Crystal record: Ta2Mo9 (P-1)

The starting structure is a guess, made by putting other elements into another crystal's structure, and relaxing or resizing it with learned potentials.

How was it computed?
We optimised the atoms and lattice with plane-wave r2SCAN in our DFT code, keeping the symmetry. We then ran the hybrid HSE06 (our DFT code) on the result. For comparison we relaxed it with PBEsol (our DFT code).

Computing times, on virtual CPUs of a shared AMD EPYC server
Method | k-points | One run
r2SCAN (our DFT code) | 10×5×4 | 2.3 min on 1 CPU
r2SCAN (VASP) | 10×5×4 | not given
PBEsol (our DFT code) | 10×5×4 | 76 s on 1 CPU
r2SCAN+SOC (our DFT code) | 10×5×4 | 91 s on 4 CPUs
MVS (VASP) | 10×5×4 | not given
HSE06 (our DFT code) | 10×5×4 | 83 s on 8 CPUs
HISS+SOC (our DFT code) | 10×5×4 | 6.9 min on 16 CPUs
One run is the wall time to compute the 11-atom cell from scratch, at fixed geometry with those k-points, plus any analysis of its bands, orbitals and charges, which differs between methods.

To within 0.02 Å, the relaxed crystal has the higher symmetry C2/m. In a test of crystals so near a higher symmetry, about one in twenty had stopped over 1 meV per atom short of its minimum. HSE06 tends to make a metal's bands too wide and its moments too large, so a GGA is often nearer to measurement. The density of states is a broadened average over interpolated bands, and can be 20% or more from the value at the Fermi level itself.

Where are the atoms?
{"space_group": "P-1 (No. 2)", "abc_angstrom": [3.169, 7.103, 8.255], "angles": [75.19, 78.98, 89.96], "sites": [["Mo", "1a", 0, 0, 0], ["Mo", "2i", 0.8185, 0.09, 0.363], ["Mo", "2i", 0.2708, 0.361, 0.4584], ["Mo", "2i", 0.3619, 0.8204, 0.2762], ["Mo", "2i", 0.4534, 0.2657, 0.0931], ["Ta", "2i", 0.091, 0.4552, 0.8182]]}

What is known of its stability?
At 0 K, PBEsol finds no imaginary vibration at the zone centre.

What does the calculation predict?
Formation energy (eV/atom): r2SCAN gives −0.103, PBEsol gives −0.097
Volume per atom (Å³): r2SCAN gives 16.01, PBEsol gives 15.69
Bulk modulus (GPa): PBEsol gives 268
Density of states within 0.4 eV of E_F (states/eV per atom): r2SCAN gives 0.48, HSE06 gives 0.38, PBEsol gives 0.52
Shear modulus (GPa): PBEsol gives 121

It has no band gap in r2SCAN, and the states at the Fermi level are mainly Mo d. It has none in HSE06 or HISS+SOC either. The machine-learned potential PET-MAD-S 1.6 disagrees on the bulk modulus, giving 176 GPa.